Relaxed point defects in Mg2HgTe3 (Cmc21)

Each is one defect in a periodic cell, named by the atoms that it adds and removes. Nearby atoms may have rearranged, and its site needn't be the most stable one. Unless it was free, the lattice is the bulk crystal's, which may come from another functional.

Sb in place of one Te atom (Hg8Mg16SbTe23, charge +1), relaxed in r2SCAN+rVV10:
48
Lattice="0 -7.9051 7.4979 0 -7.9051 -7.4979 13.6973 0 0" pbc="T T T"
Te 2.24 -5.194 -4.892
Te 0.007 -9.272 -4.674
Te 4.543 -9.234 -4.676
Te 9.173 -9.206 -4.7
Te 11.374 -5.262 -4.718
Te 6.744 -5.39 -4.523
Mg 11.426 -10.551 -3.759
Mg 4.3 -6.609 -3.81
Mg 9.148 -6.591 -3.765
Mg 2.28 -10.53 -3.708
Hg 0.003 -6.552 -3.746
Hg 6.891 -10.494 -3.638
Sb 0.505 -6.753 -1.058
Te 3.432 -6.77 -1.06
Te 4.682 -14.547 -1.024
Te 2.22 -10.785 -0.975
Te 11.327 -10.553 -0.982
Te 9.521 -6.632 -0.969
Te 11.393 -2.669 -0.969
Te 2.331 -2.416 -1.044
Te 13.626 -14.454 -0.923
Te 9.133 -14.446 -0.908
Te 6.882 -2.59 -0.935
Te 6.753 -10.365 -0.822
Mg 2.341 -13.377 -0.134
Hg 13.673 -9.26 -0.065
Mg 11.389 -13.128 0.012
Mg 4.285 -9.311 0.009
Mg 9.164 -1.258 0.007
Hg 13.634 -1.257 0.031
Hg 6.834 -13.068 0.117
Mg 9.139 -9.21 0.053
Mg 11.743 -5.198 0.053
Mg 4.617 -1.289 0.054
Hg 7.661 -4.959 0.247
Mg 2.125 -4.732 0.306
Te 13.689 -9.32 2.79
Te 4.563 -9.209 2.758
Te 9.177 -9.2 2.825
Te 11.413 -5.266 2.78
Te 2.28 -5.265 2.939
Te 6.902 -5.281 2.891
Hg 6.876 -10.586 3.687
Mg 11.417 -10.574 3.743
Mg 2.307 -10.549 3.67
Mg 4.575 -6.613 3.685
Hg 13.638 -6.722 3.781
Mg 9.181 -6.6 3.811

Sb in place of one Te atom (Hg8Mg16SbTe23, charge -1), loosely relaxed in r2SCAN+rVV10:
48
Lattice="0 -7.9051 7.4979 0 -7.9051 -7.4979 13.6973 0 0" pbc="T T T"
Te 2.29 -5.268 -4.752
Te 4.524 -9.205 -4.702
Te 9.167 -9.207 -4.702
Te 13.693 -9.234 -4.653
Te 11.407 -5.275 -4.749
Te 6.85 -5.314 -4.626
Mg 4.512 -6.573 -3.775
Mg 9.181 -6.579 -3.773
Mg 2.267 -10.547 -3.725
Hg 6.845 -10.532 -3.728
Mg 11.422 -10.549 -3.729
Hg 0.001 -6.599 -3.449
Te 4.566 -14.502 -0.959
Te 9.154 -14.507 -0.959
Te 2.268 -10.561 -0.953
Te 11.423 -10.563 -0.955
Te 4.563 -6.62 -0.984
Te 9.176 -6.63 -0.981
Te 2.35 -2.621 -0.972
Te 11.347 -2.623 -0.974
Te 0.012 -14.466 -0.918
Te 6.847 -10.475 -0.888
Te 6.845 -2.606 -0.886
Sb 0.024 -6.354 -0.782
Hg 13.685 -8.928 -0.07
Mg 2.306 -13.158 -0.021
Mg 11.415 -13.164 -0.019
Hg 6.866 -13.144 0.039
Mg 4.504 -9.234 -0.02
Mg 9.186 -9.24 -0.013
Hg 6.875 -5.319 -0.01
Mg 2.384 -5.226 0.03
Mg 11.362 -5.23 0.024
Mg 4.562 -1.291 0.011
Mg 9.13 -1.297 0.009
Hg 13.695 -1.335 0.026
Te 13.694 -9.34 2.83
Te 4.527 -9.196 2.776
Te 9.163 -9.198 2.782
Te 2.319 -5.252 2.823
Te 6.848 -5.308 2.842
Te 11.379 -5.256 2.818
Mg 2.299 -10.587 3.737
Mg 11.392 -10.591 3.736
Hg 13.695 -6.691 3.736
Hg 6.843 -10.522 3.766
Mg 4.552 -6.591 3.756
Mg 9.143 -6.591 3.754

Sb in place of one Te atom (Hg8Mg16SbTe23, charge +3), loosely relaxed in r2SCAN+rVV10:
48
Lattice="0 -7.9051 7.4979 0 -7.9051 -7.4979 13.6973 0 0" pbc="T T T"
Te 4.651 -9.158 -4.804
Te 9.209 -9.213 -4.707
Te 11.066 -5.167 -4.691
Hg 13.438 -6.44 -4.567
Te 6.731 -5.28 -4.634
Te 2.219 -5.18 -4.636
Te 0.082 -9.244 -4.391
Mg 2.543 -10.734 -4.104
Mg 4.475 -6.606 -3.785
Hg 6.91 -10.525 -3.713
Mg 8.932 -6.668 -3.713
Mg 11.36 -10.466 -3.537
Sb 1.637 -8.232 -1.986
Te 2.808 -10.696 -1.283
Te 4.395 -14.341 -0.979
Te 4.537 -6.66 -0.983
Te 9.01 -14.51 -0.938
Te 7.031 -10.498 -0.905
Te 9.078 -6.632 -0.937
Te 2.369 -2.56 -0.93
Te 6.85 -2.581 -0.893
Te 11.432 -2.622 -0.904
Te 13.531 -14.341 -0.783
Te 11.496 -10.469 -0.797
Hg 0.051 -1.228 -0.171
Mg 4.639 -1.126 -0.064
Mg 11.138 -13.082 0.011
Mg 9.137 -1.273 0.018
Mg 2.156 -13.118 0.082
Hg 6.756 -13.119 0.057
Mg 4.822 -9.236 0.082
Mg 9.225 -9.202 0.122
Hg 0.032 -8.924 0.109
Hg 6.859 -5.191 0.11
Mg 2.696 -5.036 0.15
Mg 10.835 -4.984 0.293
Te 2.092 -5.435 2.735
Te 4.535 -9.208 2.815
Te 9.118 -9.158 2.869
Te 13.641 -9.245 2.877
Te 6.706 -5.28 2.888
Te 11.256 -5.164 2.965
Mg 4.427 -6.601 3.748
Hg 6.849 -10.549 3.797
Mg 11.329 -10.489 3.795
Mg 2.281 -10.446 3.768
Mg 8.981 -6.57 3.808
Hg 13.431 -6.661 3.896

Sb in place of one Te atom (Hg8Mg16SbTe23, charge +2, atomic moments summing to 0.5 μB), loosely relaxed in r2SCAN+rVV10:
48
Lattice="0 -7.9051 7.4979 0 -7.9051 -7.4979 13.6973 0 0" pbc="T T T"
Te 2.272 -5.162 -4.882
Te 4.556 -9.24 -4.695
Te 9.152 -9.212 -4.73
Te 11.353 -5.237 -4.718
Te 0.002 -9.194 -4.596
Te 6.766 -5.357 -4.533
Mg 4.36 -6.604 -3.889
Mg 9.13 -6.61 -3.797
Hg 0 -6.416 -3.774
Mg 2.295 -10.523 -3.737
Hg 6.898 -10.522 -3.657
Mg 11.399 -10.513 -3.75
Sb 0.639 -6.93 -1.128
Te 3.525 -6.831 -1.117
Te 4.656 -14.527 -1.005
Te 2.234 -10.755 -0.994
Te 11.34 -10.528 -0.968
Te 9.408 -6.68 -1.002
Te 6.856 -2.597 -0.955
Te 2.292 -2.441 -1.008
Te 9.129 -14.446 -0.919
Te 13.625 -14.442 -0.911
Te 11.415 -2.671 -0.947
Te 6.763 -10.406 -0.849
Mg 2.323 -13.35 -0.126
Mg 11.374 -13.118 0.003
Mg 4.345 -9.358 0.032
Mg 11.519 -5.213 0.04
Mg 4.604 -1.279 0.036
Mg 9.144 -1.266 -0.019
Hg 6.84 -13.09 0.118
Hg 13.685 -9.381 0.083
Mg 9.111 -9.243 0.074
Hg 13.618 -1.215 0.078
Hg 7.569 -4.985 0.208
Mg 2.484 -4.751 0.314
Te 4.57 -9.187 2.765
Te 9.176 -9.175 2.835
Te 11.404 -5.233 2.776
Te 0.001 -9.318 2.867
Te 2.246 -5.275 2.927
Te 6.868 -5.289 2.867
Hg 6.881 -10.561 3.674
Mg 2.346 -10.532 3.699
Mg 4.561 -6.603 3.716
Mg 11.39 -10.556 3.761
Hg 13.581 -6.702 3.802
Mg 9.156 -6.575 3.805

Sb in place of one Te atom (Hg16Mg32SbTe47, atomic moments summing to 0.5 μB), relaxed in r2SCAN+rVV10:
96
Lattice="0 -15.8103 0 -13.6973 -7.9051 0 0 -7.9051 -14.9957" pbc="T T T"
Mg -11.415 -28.957 -14.994
Mg -9.176 -25.012 -14.969
Mg -4.574 -25.011 -14.959
Mg -11.417 -21.054 -14.964
Mg -2.32 -21.064 -14.98
Mg -9.176 -17.104 -14.954
Mg -4.576 -17.115 -14.952
Mg -2.327 -13.154 -14.976
Hg -6.865 -21.073 -14.934
Hg -0.029 -17.111 -14.936
Hg -6.878 -13.167 -14.931
Hg -0.028 -9.214 -14.934
Te -9.178 -24.965 -12.186
Te -11.398 -21.011 -12.179
Te -2.292 -21.049 -12.208
Te -9.193 -17.061 -12.169
Te -4.55 -17.083 -12.167
Te -11.432 -13.127 -12.221
Te -2.334 -13.116 -12.191
Te -4.549 -9.159 -12.174
Te -6.85 -21.079 -12.101
Te -0.019 -17.133 -12.106
Te -6.869 -13.179 -12.098
Te -0.018 -9.192 -12.119
Mg -11.409 -26.344 -11.262
Mg -9.16 -22.357 -11.227
Mg -4.53 -22.353 -11.235
Mg -2.311 -18.455 -11.244
Mg -11.439 -18.404 -11.204
Hg -6.881 -18.397 -11.199
Mg -4.561 -14.468 -11.229
Mg -9.199 -14.436 -11.241
Hg -0.017 -14.448 -11.213
Hg -6.866 -10.491 -11.203
Mg -2.299 -10.504 -11.233
Hg -0.014 -6.553 -10.999
Te -11.391 -26.263 -8.468
Te -4.517 -22.414 -8.437
Te -9.171 -22.348 -8.441
Te -11.493 -18.414 -8.424
Te -6.897 -18.372 -8.361
Te -2.33 -18.446 -8.447
Te -9.245 -14.484 -8.442
Te -4.589 -14.517 -8.441
Te -0.028 -14.428 -8.373
Te -2.362 -10.601 -8.447
Te -6.889 -10.482 -8.364
Sb -13.634 -14.341 -8.308
Hg -0.178 -9.014 -7.556
Mg -9.155 -24.948 -7.471
Mg -11.438 -21.014 -7.481
Mg -9.237 -17.106 -7.483
Mg -4.588 -17.117 -7.468
Hg -6.895 -13.167 -7.452
Mg -2.342 -13.188 -7.462
Mg -4.571 -9.226 -7.478
Hg -6.85 -21.044 -7.442
Mg -2.405 -20.981 -7.363
Hg -0.031 -17.09 -7.428
Mg -11.326 -12.969 -7.366
Te -11.4 -21.015 -4.7
Te -9.189 -17.061 -4.7
Te -4.56 -17.072 -4.691
Te -2.343 -13.109 -4.686
Te -0.031 -9.282 -4.668
Te -9.181 -9.154 -4.692
Te -4.558 -9.168 -4.696
Te -6.855 -21.078 -4.615
Te -0.026 -17.123 -4.61
Te -6.87 -13.173 -4.622
Te -11.403 -13.107 -4.617
Te -2.309 -5.227 -4.619
Mg -9.169 -22.355 -3.729
Mg -11.426 -18.407 -3.728
Hg -6.883 -18.395 -3.691
Mg -2.325 -18.404 -3.709
Hg -13.692 -14.567 -3.688
Mg -9.155 -14.464 -3.709
Mg -4.569 -14.46 -3.724
Hg -0.021 -14.432 -3.698
Mg -11.415 -10.484 -3.702
Hg -6.87 -10.491 -3.688
Mg -2.323 -10.501 -3.705
Mg -4.573 -6.573 -3.707
Te -11.413 -18.438 -0.946
Te -6.874 -18.393 -0.86
Te -9.182 -14.496 -0.929
Te -4.562 -14.504 -0.943
Te -0.021 -14.442 -0.88
Te -11.408 -10.54 -0.928
Te -6.879 -10.487 -0.858
Te -2.344 -10.542 -0.927
Te -9.18 -6.599 -0.949
Te -4.564 -6.604 -0.926
Te -0.022 -6.527 -0.857
Te -2.345 -2.639 -0.935
